Relaxed point defects in OPrI (P4/nmm)

Each is one defect in a periodic cell, named by the atoms that it adds and removes. Nearby atoms may have rearranged, and its site needn't be the most stable one. Unless it was free, the lattice is the bulk crystal's, which may come from another functional.

O in place of one Pr atom (I16O17Pr15, charge +2, atomic moments summing to 2.1 μB), loosely relaxed in r2SCAN+rVV10:
48
Lattice="-8.2148 -8.2148 0 8.2148 -8.2148 0 0 -8.2148 9.2023" pbc="T T T"
O 3.031 -11.358 0.039
O -5.087 -11.342 0.042
O -3.034 -9.283 0.044
O 5.206 -9.184 0.038
O -1.017 -7.195 0.042
O -3.05 -5.121 0.033
O 1.037 -5.144 0.038
O -1.042 -3.11 0.02
O 1.035 -9.253 0.06
O 3.1 -7.191 0.064
O 0.368 -14.741 0.619
Pr -3.054 -11.317 1.167
Pr 1.002 -11.288 1.212
Pr 5.148 -11.302 1.184
Pr -3.108 -7.209 1.206
Pr 1.02 -7.176 1.226
Pr 5.128 -7.162 1.214
Pr 1.043 -3.038 1.195
I -0.967 -17.388 3.078
I -0.999 -13.394 3.145
I 3.011 -13.397 3.071
I -5.083 -13.336 3.114
I -1.021 -9.308 3.117
I 3.111 -9.264 3.097
I -5.144 -9.246 3.123
I -1.051 -5.096 3.137
I -3.003 -15.38 6.1
I 1.025 -11.36 6.086
I -3.07 -11.313 6.146
I 5.095 -11.222 6.069
I 1.026 -7.193 6.107
I 1.055 -19.518 6.165
I 1.059 -15.434 6.175
I 5.148 -15.429 6.176
Pr -1.168 -21.419 7.747
Pr -1.02 -17.429 8.049
Pr -5.052 -13.449 8.034
Pr 3.057 -13.352 8.046
Pr -0.928 -9.323 8.012
Pr 3.099 -17.469 8.09
Pr -5.162 -17.428 8.086
Pr -1.007 -13.366 8.054
O -0.82 -23.43 9.134
O 0.837 -21.764 9.131
O -0.989 -19.555 9.145
O -4.945 -15.399 9.095
O 1.019 -9.432 9.069
O 5.184 -13.387 9.151

O in place of one Pr atom (I16O17Pr15, charge -2, atomic moments summing to 0.9 μB), loosely relaxed in r2SCAN+rVV10:
48
Lattice="-8.2148 -8.2148 0 8.2148 -8.2148 0 0 -8.2148 9.2023" pbc="T T T"
O -3.079 -13.356 0.021
O -5.148 -11.284 0.019
O -1.048 -11.255 0.009
O 3.107 -11.259 0.033
O -3.042 -9.259 0.009
O 1.027 -9.24 0.03
O 5.134 -9.234 0.01
O -1.028 -7.182 0.029
O -3.046 -5.102 0.033
O -1.023 -3.073 0.012
O 3.087 -7.185 0.053
O 1.025 -5.122 0.055
O 0.34 -16.107 0.317
Pr 1.026 -11.355 1.191
Pr -3.081 -11.289 1.201
Pr 5.134 -11.288 1.218
Pr -3.143 -7.184 1.19
Pr 1.015 -7.196 1.206
Pr 5.15 -7.191 1.232
Pr 1.019 -3.062 1.236
I -1.059 -13.324 3.032
I 3.114 -13.313 3.042
I -5.121 -9.267 3.032
I -1.091 -17.516 3.087
I -5.149 -13.374 3.08
I -1.017 -9.221 3.082
I 3.057 -9.205 3.086
I -0.998 -5.149 3.091
I 1.026 -19.432 6.1
I -3.008 -15.394 6.093
I 5.095 -15.405 6.123
I 1.021 -11.329 6.132
I 1.022 -7.179 6.13
I 1.048 -15.377 6.16
I -3.094 -11.304 6.179
I 5.124 -11.304 6.175
Pr -0.967 -21.503 8.021
Pr -5.07 -17.391 8.017
Pr -1.016 -17.443 8.048
Pr -1.067 -9.273 7.982
Pr 3.078 -17.459 8.069
Pr -5.172 -13.384 8.085
Pr -1.031 -13.346 8.068
Pr 3.087 -13.336 8.081
O 1.015 -21.347 9.032
O -4.919 -15.411 9.032
O 7.031 -15.376 9.047
O 1.052 -9.391 9.044

O in place of one Pr atom (I16O17Pr15, charge -4, atomic moments summing to 0.8 μB), loosely relaxed in r2SCAN+rVV10:
48
Lattice="-8.2148 -8.2148 0 8.2148 -8.2148 0 0 -8.2148 9.2023" pbc="T T T"
O -3.146 -13.324 0.097
O -5.144 -11.308 0.103
O -1.074 -11.28 0.083
O 3.071 -11.277 0.102
O 5.07 -9.26 0.099
O -3.049 -9.227 0.117
O 1.015 -9.249 0.112
O -1.006 -7.185 0.13
O 3.055 -7.185 0.1
O -3.05 -5.142 0.115
O 1.013 -5.12 0.111
O -1.074 -3.09 0.082
O -4.957 -7.184 0.217
Pr 1.011 -11.405 1.213
Pr 5.162 -7.184 1.246
Pr 1.01 -2.966 1.215
Pr -3.12 -11.276 1.253
Pr 5.096 -11.309 1.253
Pr 1.03 -7.184 1.272
Pr -3.095 -7.184 1.354
I -1.077 -17.484 3.057
I -1.078 -13.322 3.059
I 3.095 -13.263 3.132
I -5.115 -9.318 3.13
I -1.038 -9.304 3.127
I -1.037 -5.081 3.128
I -5.177 -13.38 3.177
I 3.039 -9.204 3.181
I 0.363 -7.185 5.879
I 0.995 -19.456 6.185
I -2.718 -15.4 6.177
I 4.898 -15.397 6.171
I 0.995 -11.341 6.19
I 1.057 -15.398 6.27
I -3.117 -11.322 6.254
I 5.095 -11.258 6.254
O -5.64 -15.401 6.745
Pr -1.041 -21.601 8.126
Pr 3.055 -17.487 8.139
Pr -5.196 -17.24 8.144
Pr -5.196 -13.56 8.142
Pr 3.055 -13.312 8.139
Pr -1.04 -9.198 8.127
Pr -1.045 -17.453 8.155
Pr -1.046 -13.346 8.153
O 0.98 -21.417 9.084
O 6.943 -15.399 9.107
O 0.981 -9.382 9.087

I in place of one O atom (I17O15Pr16, charge +2, atomic moments summing to 0.8 μB), loosely relaxed in r2SCAN+rVV10:
48
Lattice="-8.2148 -8.2148 0 8.2148 -8.2148 0 0 -8.2148 9.2023" pbc="T T T"
O 0.992 -13.345 0.004
O -0.933 -7.191 0.024
O 0.999 -1.035 0.001
O 7.101 -7.191 0.063
I -5.159 -7.176 0.322
Pr -3.089 -11.287 1.128
Pr 1.036 -11.302 1.129
Pr 5.126 -11.308 1.125
Pr 1.036 -3.077 1.131
Pr 1.124 -7.191 1.165
Pr 5.025 -7.191 1.172
Pr -2.573 -7.193 1.513
Pr 0.511 -15.403 1.568
I -5.138 -13.349 3.069
I -0.896 -9.325 3.14
I 3.072 -9.246 3.071
I -0.893 -5.056 3.145
I -1.17 -17.547 3.159
I -1.155 -13.269 3.161
I 3.082 -13.271 3.162
I -5.133 -9.324 3.162
I 0.975 -19.462 6.068
I 0.993 -15.408 6.073
I 5.174 -15.405 6.083
I 5.164 -11.357 6.075
I 0.982 -11.334 6.073
I -3.05 -11.237 6.073
I -3.107 -15.406 6.155
I 1.05 -7.192 6.158
Pr -5.13 -17.755 7.736
Pr -5.126 -13.052 7.721
Pr 3.085 -17.418 7.943
Pr 3.083 -13.391 7.944
Pr -1.025 -21.575 8.021
Pr -1.021 -17.458 8.006
Pr -1.017 -13.351 8.006
Pr -1.023 -9.234 8.021
O 3.082 -19.484 9.103
O 3.079 -15.405 9.137
O 3.083 -11.33 9.111
O -1.027 -19.512 9.173
O -3.052 -17.46 9.19
O 1.049 -17.454 9.163
O 5.111 -17.453 9.173
O 1.05 -13.356 9.168
O 5.111 -13.358 9.175
O -3.047 -13.346 9.184
O -1.025 -11.296 9.174

I in place of one Pr atom (I17O16Pr15, charge +2), loosely relaxed in r2SCAN+rVV10:
48
Lattice="-8.2148 -8.2148 0 8.2148 -8.2148 0 0 -8.2148 9.2023" pbc="T T T"
O -0.779 -15.401 -0.001
O 1.028 -13.59 0.002
O -7.189 -8.992 0
O -5.383 -7.185 0.002
O 1.027 -9.247 0.063
O -1.037 -7.185 0.065
O 3.09 -7.185 0.065
O 1.027 -5.122 0.063
I 1.022 -15.399 0.753
Pr -3.08 -11.293 1.192
Pr 5.135 -11.292 1.191
Pr 1.026 -7.185 1.249
Pr 1.028 -11.282 1.251
Pr -3.073 -7.185 1.254
Pr 5.124 -7.186 1.25
Pr 1.026 -3.087 1.25
I -1.032 -17.456 3.008
I -1.035 -13.343 3.011
I 3.097 -13.322 3.008
I -5.12 -9.256 3.01
I -5.116 -13.334 3.065
I -1.036 -9.258 3.06
I 3.097 -9.247 3.065
I -1.031 -5.115 3.064
I -3.085 -11.295 6.126
I 5.128 -11.291 6.127
I 1.018 -7.186 6.131
I 1.022 -19.518 6.17
I -3.093 -15.403 6.169
I 1.026 -15.399 6.179
I 5.145 -15.401 6.167
I 1.026 -11.281 6.171
Pr -1.097 -21.487 7.921
Pr -5.058 -17.528 7.919
Pr -5.059 -13.273 7.92
Pr -1.101 -9.314 7.917
Pr -1.001 -17.429 8.054
Pr 3.056 -17.428 8.052
Pr -1.001 -13.371 8.052
Pr 3.058 -13.371 8.052
O -0.988 -19.541 9.193
O 3.046 -19.538 9.19
O -3.113 -17.417 9.192
O 5.167 -17.417 9.191
O -3.112 -13.384 9.191
O 5.168 -13.383 9.193
O -0.989 -11.259 9.19
O 3.046 -11.262 9.192

I in place of one Pr atom (I17O16Pr15, charge -2), relaxed in r2SCAN+rVV10:
48
Lattice="-8.2148 -8.2148 0 8.2148 -8.2148 0 0 -8.2148 9.2023" pbc="T T T"
O 3.014 -11.341 0.045
O -3.036 -9.281 0.022
O 5.079 -9.272 0.013
O -0.963 -11.343 0.055
O 1.021 -9.262 0.079
O 1.031 -13.494 0.205
Pr -3.134 -7.179 1.141
Pr 1.019 -3.029 1.1
Pr -3.097 -11.3 1.181
Pr 5.144 -11.294 1.171
Pr 1.019 -7.154 1.173
Pr 5.169 -7.19 1.167
Pr 1.028 -11.312 1.308
I 1.114 -15.101 1.511
I -1.095 -17.546 3.046
I -5.194 -13.34 3.03
I -5.122 -9.308 3.047
I -0.955 -5.143 3.023
I -1.023 -9.17 3.062
I 3.039 -9.148 3.07
I -1.316 -13.079 3.195
I 3.418 -13.023 3.247
I -2.987 -15.403 6.043
I 1.02 -11.37 6.03
I 1.028 -15.453 6.13
I 5.067 -15.391 6.071
I 1.023 -7.153 6.119
I 1.014 -19.553 6.201
I -3.155 -11.267 6.17
I 5.203 -11.279 6.188
Pr -1.061 -21.617 8.046
Pr -5.14 -17.465 7.971
Pr -5.095 -13.387 8.007
Pr 3.084 -13.35 8.005
Pr -1.031 -13.35 7.995
Pr -1.015 -9.233 7.993
Pr -1.018 -17.485 8.083
Pr 3.062 -17.48 8.08
O -4.823 -15.418 8.862
O 1.032 -9.486 8.909
O 6.923 -15.418 8.957
O 1.022 -13.35 9.149
O -1.038 -15.396 9.195
O 3.079 -15.397 9.201
O -3.065 -13.319 9.175
O 5.112 -13.331 9.192
O -1.056 -11.329 9.165
O 3.108 -11.331 9.176

I in place of one Pr atom (I17O16Pr15, charge -4), relaxed in r2SCAN+rVV10:
48
Lattice="-8.2148 -8.2148 0 8.2148 -8.2148 0 0 -8.2148 9.2023" pbc="T T T"
O 3.084 -11.273 0.015
O 1.035 -9.24 0.014
O -1.04 -3.089 0.022
O -3.045 -13.329 0.071
O -5.119 -11.286 0.051
O 5.165 -9.251 0.064
O 3.144 -7.182 0.076
O 1.031 -5.085 0.056
Pr -3.147 -7.192 1.147
Pr 1.007 -11.373 1.161
Pr -3.065 -11.26 1.175
Pr 5.123 -11.322 1.172
Pr 1.051 -7.174 1.187
Pr 5.425 -7.189 1.211
Pr 1.007 -2.898 1.184
I 0.517 -15.642 2.052
I -5.173 -13.379 3.041
I 3.225 -13.213 3.036
I 2.989 -9.207 3.039
I -0.963 -9.136 3.03
I -0.98 -5.269 3.035
I -4.847 -9.437 3.139
I -1.307 -12.891 3.277
I 6.704 -9.842 3.44
I 4.993 -15.397 6.028
I 1.047 -19.431 6.081
I -3.005 -15.39 6.064
I 1.039 -11.398 6.058
I 1.056 -7.173 6.056
I 1.047 -15.386 6.193
I -3.122 -11.277 6.227
I 5.042 -11.369 6.27
Pr -1.015 -9.241 7.943
Pr -1.001 -21.547 7.96
Pr -5.149 -17.421 8.004
Pr -1.005 -17.44 8.037
Pr 3.127 -17.429 8.115
Pr -5.183 -13.39 8.052
Pr -1.001 -13.329 8.069
Pr 3.115 -13.345 8.15
O 6.882 -15.391 8.718
O 1.022 -9.505 8.834
O 0.999 -21.338 8.963
O -4.942 -15.414 9
O -1.032 -19.459 9.189
O -3.038 -17.449 9.176
O -1.013 -15.394 9.196
O -3.051 -13.35 9.185

I in place of one Pr atom (I17O16Pr15, charge +3, atomic moments summing to 0.7 μB), loosely relaxed in r2SCAN+rVV10:
48
Lattice="-8.2148 -8.2148 0 8.2148 -8.2148 0 0 -8.2148 9.2023" pbc="T T T"
O 1.027 -9.247 0.067
O -1.033 -7.185 0.071
O 3.087 -7.185 0.062
O 1.027 -5.122 0.066
I 1.027 -15.399 0.72
Pr -3.081 -11.295 1.164
Pr 1.029 -11.281 1.235
Pr 5.134 -11.291 1.166
Pr -3.068 -7.185 1.237
Pr 1.03 -7.184 1.248
Pr 5.115 -7.185 1.233
Pr 1.029 -3.088 1.234
I -1.01 -17.43 3.076
I -1.011 -13.361 3.074
I -5.106 -13.314 3.087
I 3.079 -13.344 3.055
I -1.051 -9.28 3.085
I 3.109 -9.266 3.088
I -5.133 -9.241 3.057
I -1.037 -5.092 3.09
I -3.087 -11.295 6.107
I 5.127 -11.292 6.108
I 1.013 -7.182 6.126
I 1.02 -19.519 6.18
I -3.097 -15.403 6.172
I 1.023 -15.398 6.2
I 5.146 -15.405 6.169
I 1.019 -11.285 6.178
Pr -1.101 -21.485 7.896
Pr -5.058 -17.53 7.897
Pr -5.057 -13.27 7.899
Pr -1.101 -9.316 7.895
Pr -0.999 -17.429 8.048
Pr 3.053 -17.43 8.045
Pr -0.999 -13.372 8.047
Pr 3.053 -13.37 8.044
O -0.782 -23.615 9.2
O 1.027 -21.806 9.194
O -0.988 -19.546 9.189
O 3.047 -19.543 9.188
O -3.115 -17.417 9.188
O 5.169 -17.416 9.184
O -7.188 -17.207 9.194
O -5.378 -15.4 9.196
O -3.115 -13.383 9.188
O 5.169 -13.384 9.185
O -0.988 -11.254 9.188
O 3.046 -11.256 9.188

I in place of one Pr atom (I17O16Pr15, charge +1, atomic moments summing to 0.8 μB), loosely relaxed in r2SCAN+rVV10:
48
Lattice="-8.2148 -8.2148 0 8.2148 -8.2148 0 0 -8.2148 9.2023" pbc="T T T"
O 1.026 -9.244 0.054
O -1.034 -7.185 0.054
O 3.086 -7.185 0.054
O 1.026 -5.125 0.054
I 1.026 -15.399 0.553
Pr -3.082 -11.294 1.212
Pr 1.026 -11.289 1.243
Pr 5.134 -11.291 1.212
Pr -3.078 -7.186 1.243
Pr 1.025 -7.185 1.237
Pr 5.129 -7.184 1.244
Pr 1.028 -3.082 1.243
I -1.032 -17.467 3.04
I -1.032 -13.339 3.042
I 3.095 -13.326 3.031
I -5.116 -9.253 3.04
I -5.139 -13.351 3.078
I -1.024 -9.235 3.079
I 3.077 -9.234 3.077
I -1.024 -5.132 3.08
I -3.084 -11.294 6.115
I 5.13 -11.292 6.122
I 1.026 -7.189 6.125
I 1.028 -19.496 6.154
I -3.072 -15.4 6.158
I 1.028 -15.399 6.153
I 5.123 -15.399 6.152
I 1.03 -11.3 6.157
Pr -1.101 -21.484 7.953
Pr -5.055 -17.53 7.953
Pr -5.056 -13.268 7.952
Pr -1.103 -9.316 7.954
Pr -1.005 -17.433 8.056
Pr 3.061 -17.433 8.056
Pr -1.006 -13.367 8.056
Pr 3.059 -13.368 8.055
O -0.962 -23.614 9.196
O 1.029 -21.626 9.196
O -1.009 -19.519 9.198
O 3.065 -19.517 9.198
O -7.185 -17.388 9.196
O -3.091 -17.437 9.198
O 5.145 -17.436 9.198
O -5.202 -15.4 9.197
O -3.092 -13.363 9.198
O 5.145 -13.363 9.196
O -1.008 -11.281 9.199
O 3.065 -11.283 9.196

I in place of one Pr atom (I17O16Pr15, charge -1, atomic moments summing to 0.8 μB), loosely relaxed in r2SCAN+rVV10:
48
Lattice="-8.2148 -8.2148 0 8.2148 -8.2148 0 0 -8.2148 9.2023" pbc="T T T"
O -0.968 -11.346 0.04
O 3.024 -11.342 0.044
O -3.037 -9.264 0.012
O 5.088 -9.263 0.014
O 1.025 -9.261 0.072
O 1.031 -13.506 0.208
Pr 1.026 -3.051 1.096
Pr -3.092 -11.3 1.168
Pr 5.146 -11.295 1.169
Pr -3.079 -7.179 1.162
Pr 1.026 -7.155 1.17
Pr 5.131 -7.177 1.162
Pr 1.026 -11.289 1.297
I 1.035 -15.175 1.4
I -1.009 -17.421 3.019
I -5.19 -13.324 3.047
I -5.15 -9.23 3.011
I -0.966 -5.11 3.044
I -1.026 -9.17 3.077
I 3.078 -9.174 3.077
I -1.227 -13.18 3.157
I 3.313 -13.155 3.161
I 1.03 -11.365 6.043
I 1.025 -15.456 6.12
I -3.038 -15.41 6.099
I 5.091 -15.399 6.089
I 1.026 -7.168 6.14
I 1.013 -19.547 6.189
I -3.139 -11.269 6.156
I 5.196 -11.262 6.163
Pr -1.069 -21.605 8.03
Pr -5.144 -17.452 8.004
Pr -5.09 -13.383 8.025
Pr -1.024 -13.347 7.988
Pr 3.077 -13.347 7.985
Pr -1.017 -9.235 8.006
Pr -1.011 -17.482 8.067
Pr 3.066 -17.481 8.065
O 1.027 -9.493 8.92
O -4.944 -15.396 9.049
O 6.991 -15.398 9.045
O 1.025 -13.35 9.15
O -1.019 -15.397 9.193
O 3.07 -15.398 9.19
O -3.061 -13.33 9.179
O 5.11 -13.332 9.173
O -1.062 -11.326 9.168
O 3.116 -11.326 9.163

I in place of one Pr atom (I17O16Pr15, charge -3, atomic moments summing to 0.7 μB), relaxed in r2SCAN+rVV10:
48
Lattice="-8.2148 -8.2148 0 8.2148 -8.2148 0 0 -8.2148 9.2023" pbc="T T T"
O -5.124 -11.311 0.015
O -1.032 -11.276 0.015
O -3.067 -9.249 0.022
O 5.117 -5.126 0.011
Pr 5.131 -11.286 1.105
Pr 1.024 -7.183 1.144
Pr 1.003 -3.012 1.146
Pr 1.05 -11.356 1.152
Pr -3.079 -11.298 1.158
Pr -3.156 -7.16 1.15
Pr 5.197 -7.206 1.151
I 1.086 -15.42 2.177
I -5.149 -13.366 3.032
I -1.015 -9.218 3.033
I 2.985 -9.137 3.024
I -0.93 -5.219 3.029
I -1.18 -13.183 3.107
I -4.959 -9.436 3.135
I -1.378 -17.799 3.174
I 3.432 -12.974 3.192
I 1.009 -19.449 6.064
I -3.02 -15.409 6.058
I 5.071 -15.389 6.056
I 1.029 -11.352 6.057
I 1.022 -7.184 6.077
I 1.021 -15.396 6.169
I -3.081 -11.297 6.153
I 5.132 -11.294 6.228
Pr -0.99 -21.596 8.038
Pr 3.079 -17.452 8.016
Pr -5.164 -17.425 8.026
Pr -5.175 -13.384 8.002
Pr -1.031 -13.345 8.019
Pr 3.093 -13.332 8.048
Pr -0.986 -9.197 8.004
Pr -1.043 -17.464 8.054
O 1.034 -21.356 8.997
O -4.917 -15.398 8.971
O 6.985 -15.405 8.997
O 1.026 -9.453 8.979
O 3.086 -19.481 9.162
O 1.024 -17.465 9.192
O 5.108 -17.456 9.16
O -1.048 -15.397 9.197
O 3.092 -15.397 9.19
O -3.062 -13.335 9.167
O 1.024 -13.332 9.189
O -1.035 -11.315 9.163

Pr in place of one O atom (I16O15Pr17, charge +1, atomic moments summing to 1.3 μB), loosely relaxed in r2SCAN+rVV10:
48
Lattice="-8.2148 -8.2148 0 8.2148 -8.2148 0 0 -8.2148 9.2023" pbc="T T T"
O -3.09 -13.353 0.051
O -5.113 -11.35 0.075
O -1.008 -11.274 0.057
O 3.102 -11.24 0.073
O -3.051 -9.21 0.082
O 1.042 -9.236 0.086
O 5.125 -9.236 0.051
O -0.986 -7.187 0.096
O 3.091 -7.188 0.083
O -3.051 -5.165 0.08
O 1.042 -5.138 0.087
O -1.008 -3.102 0.057
Pr 1.048 -11.339 1.202
Pr 5.184 -7.187 1.198
Pr 1.048 -3.036 1.204
Pr -3.064 -11.302 1.266
Pr 5.15 -11.287 1.264
Pr -3.007 -7.187 1.295
Pr 1.056 -7.188 1.311
Pr 0.972 -15.402 1.446
I -4.992 -13.229 3.038
I -1.13 -9.408 3.038
I 3.222 -9.361 3.041
I -1.135 -4.963 3.041
I -1.007 -17.435 3.105
I -1.005 -13.365 3.114
I 3.073 -13.39 3.06
I -5.139 -9.197 3.06
I 0.992 -7.187 4.723
I -3.042 -11.289 6.146
I 5.17 -11.304 6.143
I 1.04 -19.557 6.189
I -3.174 -15.404 6.222
I 1.018 -15.4 6.194
I 5.173 -15.403 6.186
I 1.044 -11.25 6.188
Pr -7.101 -15.403 7.524
Pr -4.953 -17.664 8.018
Pr -4.953 -13.142 8.017
Pr -1.139 -21.437 8.052
Pr -0.987 -17.427 8.104
Pr 3.066 -17.422 8.085
Pr -0.987 -13.378 8.104
Pr 3.066 -13.383 8.086
Pr -1.138 -9.368 8.053
O -0.944 -23.617 9.129
O 1.085 -21.66 9.151
O -7.129 -17.36 9.153

Pr in place of one O atom (I16O15Pr17, charge +3), loosely relaxed in r2SCAN+rVV10:
48
Lattice="-8.2148 -8.2148 0 8.2148 -8.2148 0 0 -8.2148 9.2023" pbc="T T T"
O -3.05 -13.385 0.017
O -0.995 -11.338 0.021
O -3.053 -9.286 0.044
O 5.165 -9.205 0.016
O -1.025 -7.188 0.024
O -3.053 -5.09 0.042
O -0.995 -3.038 0.019
O 3.14 -11.186 0.057
O 1.033 -9.235 0.052
O 3.083 -7.188 0.078
O 1.033 -5.141 0.051
O 3.14 -3.191 0.058
Pr 1.055 -11.286 1.194
Pr -3.038 -7.187 1.202
Pr 5.166 -7.188 1.204
Pr 1.055 -3.09 1.193
Pr -3.038 -11.353 1.28
Pr 5.177 -11.237 1.279
Pr 1.025 -7.187 1.278
Pr 0.942 -15.403 1.733
I -1.095 -9.337 2.995
I -1.094 -5.037 2.996
I -1.028 -17.454 3.147
I 3.075 -13.352 3.064
I -5.09 -13.326 3.071
I -1.026 -13.348 3.146
I 3.122 -9.259 3.071
I -5.139 -9.235 3.064
I 0.61 -7.184 5.254
I 5.216 -11.349 6.059
I -3.003 -11.24 6.059
I 1.062 -19.498 6.16
I -3.359 -15.404 6.247
I 0.942 -15.404 6.151
I 5.05 -15.4 6.159
I 1.062 -11.307 6.161
Pr -1.141 -21.467 7.98
Pr -4.876 -17.833 7.952
Pr 3.064 -17.375 8.043
Pr -6.819 -15.401 7.996
Pr 3.064 -13.432 8.042
Pr -4.876 -12.974 7.952
Pr -1.141 -9.337 7.979
Pr -0.98 -17.452 8.066
Pr -0.98 -13.354 8.064
O -0.81 -23.617 9.137
O 1.162 -21.647 9.086
O -7.052 -17.372 9.086

Pr in place of one O atom (I16O15Pr17, charge +5), loosely relaxed in r2SCAN+rVV10:
48
Lattice="-8.2148 -8.2148 0 8.2148 -8.2148 0 0 -8.2148 9.2023" pbc="T T T"
O -1.003 -7.187 0.032
Pr 0.934 -15.401 0.571
Pr 1.054 -11.264 1.035
Pr 1.053 -3.11 1.036
Pr -3.089 -11.296 1.093
Pr 5.125 -11.294 1.089
Pr 5.134 -7.187 1.092
Pr 1.089 -7.187 1.21
Pr -2.872 -7.186 1.255
I -0.962 -17.422 2.924
I -0.961 -13.381 2.927
I 3.103 -13.381 2.876
I -5.098 -9.224 2.875
I -5.065 -13.282 2.999
I -1.008 -9.301 3.016
I 3.153 -9.308 2.995
I -1.011 -5.074 3.014
Pr 1.098 -15.4 3.957
I 1.027 -19.304 5.985
I 5.027 -15.401 5.996
I 1.029 -11.496 5.987
I -3.022 -11.258 5.956
I 5.193 -11.332 5.958
I -3.034 -15.403 6.095
I 1.187 -7.189 6.17
I 0.977 -15.4 6.758
Pr -5.068 -17.73 7.641
Pr -5.069 -13.074 7.637
Pr -1.073 -21.482 7.801
Pr -1.072 -9.322 7.801
Pr -1.092 -17.473 8.046
Pr 3.149 -17.443 7.998
Pr 3.15 -13.359 7.998
Pr -1.091 -13.33 8.044
O 1.129 -21.531 8.898
O 1.13 -9.273 8.902
O 7.145 -15.402 8.954
O -3.021 -21.55 9.128
O -1.046 -19.521 9.124
O 3.124 -19.497 9.075
O 5.193 -17.468 9.126
O -3.24 -17.344 9.136
O -3.242 -13.462 9.133
O -1.046 -11.283 9.123
O 3.126 -11.307 9.079
O 1.036 -17.451 9.163
O 3.119 -15.401 9.183
O 1.035 -13.353 9.164

Pr in place of one O atom (I16O15Pr17, charge -1), loosely relaxed in r2SCAN+rVV10:
48
Lattice="-8.2148 -8.2148 0 8.2148 -8.2148 0 0 -8.2148 9.2023" pbc="T T T"
O -3.112 -13.362 0.063
O -5.129 -11.367 0.086
O -1.001 -11.249 0.062
O 3.087 -11.223 0.086
O -3.033 -9.194 0.081
O 1.041 -9.224 0.097
O 5.104 -9.227 0.065
O -0.974 -7.188 0.101
O 3.078 -7.188 0.101
O -3.033 -5.181 0.081
O 1.041 -5.152 0.097
O -1 -3.127 0.065
Pr 1.045 -11.373 1.186
Pr -3.066 -11.295 1.22
Pr 5.149 -11.294 1.222
Pr 5.208 -7.187 1.189
Pr 1.046 -3.003 1.188
Pr -3.026 -7.187 1.288
Pr 1.05 -7.188 1.328
Pr 0.962 -15.402 1.405
I -1.143 -9.416 3.047
I 3.242 -9.381 3.046
I -1.146 -4.957 3.048
I -1.013 -17.444 3.122
I -1.01 -13.361 3.125
I 3.079 -13.393 3.06
I -4.973 -13.205 3.051
I -5.135 -9.196 3.059
I 1.026 -7.185 4.688
I -3.037 -11.291 6.145
I 5.177 -11.301 6.143
I 1.047 -19.513 6.194
I -3.119 -15.405 6.224
I 1.023 -15.401 6.197
I 5.141 -15.401 6.189
I 1.044 -11.289 6.192
Pr -7.123 -15.403 7.492
Pr -1.117 -21.454 8.035
Pr -4.97 -17.642 7.995
Pr -4.97 -13.163 7.994
Pr -1.116 -9.351 8.038
Pr -0.985 -17.423 8.114
Pr 3.065 -17.422 8.108
Pr -0.985 -13.382 8.115
Pr 3.064 -13.383 8.108
O 7.235 -15.402 9.149
O 1.081 -21.639 9.169
O -7.133 -17.381 9.172

Pr in place of one O atom (I16O15Pr17, charge -3), relaxed in r2SCAN+rVV10:
48
Lattice="-8.2148 -8.2148 0 8.2148 -8.2148 0 0 -8.2148 9.2023" pbc="T T T"
O 1.097 -13.407 0.003
O -3.003 -9.399 0.019
O -7.116 -9.182 -0.001
O 0.997 -9.238 0.039
O 5.166 -9.182 0.01
O 5.166 -5.192 0.011
O 0.997 -5.136 0.039
O -3.003 -4.975 0.018
O -1.076 -15.403 0.102
O 3.04 -7.187 0.114
O -5.113 -11.502 0.249
O 3.102 -11.084 0.251
Pr -3.317 -7.187 0.934
Pr -2.998 -11.381 1.226
Pr 1.017 -11.359 1.213
Pr 5.217 -11.208 1.225
Pr 0.922 -7.187 1.212
Pr 5.148 -7.187 1.24
Pr 1.017 -3.014 1.212
Pr 1.003 -15.402 1.472
I -1.098 -9.335 2.927
I -1.103 -5.046 2.928
I -1.029 -17.49 3.15
I 3.122 -13.361 3.052
I -1.034 -13.317 3.147
I -5.089 -9.225 3.054
I 3.05 -9.212 3.149
I -5.169 -13.371 3.153
I 0.203 -7.192 5.487
I 1.072 -19.413 6.125
I -3.049 -15.412 6.09
I 1.076 -11.391 6.125
I 5.299 -11.437 6.074
I -2.914 -11.157 6.074
I 0.969 -15.403 6.16
I 4.858 -15.402 6.185
Pr -6.089 -15.399 7.828
Pr -0.907 -21.664 8.01
Pr -4.985 -17.955 7.958
Pr -4.989 -12.847 7.96
Pr -0.907 -9.141 8.01
Pr -1.014 -17.492 8.053
Pr 3.075 -17.404 8.101
Pr 3.075 -13.399 8.102
Pr -1.015 -13.312 8.052
O -1.046 -15.402 9.118
O -0.968 -19.593 9.184
O -0.968 -11.211 9.183

Pr in place of one O atom (I16O15Pr17, charge +2, atomic moments summing to 0.7 μB), loosely relaxed in r2SCAN+rVV10:
48
Lattice="-8.2148 -8.2148 0 8.2148 -8.2148 0 0 -8.2148 9.2023" pbc="T T T"
O -3.079 -13.362 0.04
O -1.008 -11.294 0.043
O 5.135 -9.227 0.039
O -1.008 -3.082 0.043
O -5.102 -11.367 0.068
O 3.112 -11.223 0.066
O -3.062 -9.224 0.077
O 1.038 -9.235 0.081
O -1 -7.188 0.095
O 3.087 -7.188 0.082
O -3.062 -5.151 0.075
O 1.038 -5.141 0.081
Pr 1.051 -11.32 1.195
Pr 5.176 -7.187 1.2
Pr 1.052 -3.055 1.195
Pr -3.06 -11.32 1.276
Pr 5.153 -11.269 1.274
Pr -3.005 -7.187 1.291
Pr 1.053 -7.188 1.314
Pr 0.956 -15.401 1.539
I -5.024 -13.27 3.044
I -1.112 -9.389 3.03
I 3.19 -9.321 3.048
I -1.114 -4.98 3.028
I -1.004 -17.438 3.109
I -1.005 -13.365 3.116
I 3.062 -13.387 3.061
I -5.151 -9.2 3.06
I 0.909 -7.187 4.867
I -3.027 -11.27 6.111
I 5.187 -11.317 6.114
I 1.044 -19.559 6.177
I -3.219 -15.401 6.231
I 0.993 -15.404 6.185
I 5.155 -15.403 6.182
I 1.044 -11.248 6.179
Pr -7.039 -15.403 7.68
Pr -1.151 -21.441 8.029
Pr -4.921 -17.717 7.997
Pr -4.922 -13.088 7.996
Pr -1.151 -9.363 8.031
Pr -0.987 -17.43 8.098
Pr 3.063 -17.405 8.069
Pr -0.987 -13.376 8.097
Pr 3.063 -13.4 8.07
O -0.907 -23.616 9.124
O 1.116 -21.668 9.11
O -7.098 -17.351 9.112
